Relaxed structures from a DFT study of gaseous CoCp(NH3); name: ammine(cyclopentadienyl)cobalt

They can include metastable forms and fragments. An ion may have rearranged or come apart. Learned potentials proposed many of the starting structures.

The neutral form of CoCp(NH3) (5 C, 1 Co, 8 H and 1 N atoms, triplet), relaxed in ωB97X-D3(BJ):
15
pbc="F F F"
Co -0.54 -0.33 -0.172
C 1.25 -0.251 1.054
C 1.487 -0.991 -0.146
C 1.285 -0.115 -1.254
C 0.921 1.17 -0.741
C 0.9 1.079 0.68
H 1.353 -0.626 2.072
H 1.801 -2.034 -0.205
H 1.419 -0.372 -2.305
H 0.728 2.066 -1.331
H 0.666 1.894 1.367
N -2.551 -0.38 0.185
H -2.86 -1.259 0.589
H -3.106 -0.206 -0.647
H -2.752 0.357 0.853

The cation of CoCp(NH3) (5 C, 1 Co, 8 H and 1 N atoms, charge +1, quartet), relaxed in ωB97X-D3(BJ):
15
pbc="F F F"
Co 0.539 -0.55 0.08
C -1.19 0.88 -0.067
C -0.67 0.592 -1.36
C 0.704 0.983 -1.383
C 1.031 1.51 -0.094
C -0.144 1.44 0.717
H -2.213 0.697 0.266
H -1.227 0.16 -2.193
H 1.373 0.926 -2.243
H 1.994 1.927 0.205
H -0.226 1.771 1.754
N 0.081 -2.331 0.952
H 0.227 -3.134 0.34
H -0.899 -2.356 1.228
H 0.621 -2.516 1.798

The neutral form of Co(NH3) (1 Co, 3 H and 1 N atoms, quartet), relaxed in ωB97X-D3(BJ):
5
pbc="F F F"
Co -0.779 0.503 -1.698
N 0.087 -0.056 0.19
H 0.17 -1.066 0.259
H 1.013 0.349 0.291
H -0.492 0.271 0.958

The cation of Co(NH3) (1 Co, 3 H and 1 N atoms, charge +1, triplet), relaxed in ωB97X-D3(BJ):
5
pbc="F F F"
Co -0.741 0.482 -1.644
N 0.069 -0.045 0.152
H 0.171 -1.053 0.255
H 0.997 0.35 0.294
H -0.495 0.265 0.942

The anion of Co(NH3) (1 Co, 3 H and 1 N atoms, charge -1, triplet), relaxed in ωB97X-D3(BJ):
5
pbc="F F F"
Co -1.912 1.115 -1.167
N 0.727 -0.421 0.45
H -0.187 -0.838 0.612
H 0.573 0.561 0.671
H 0.799 -0.417 -0.566
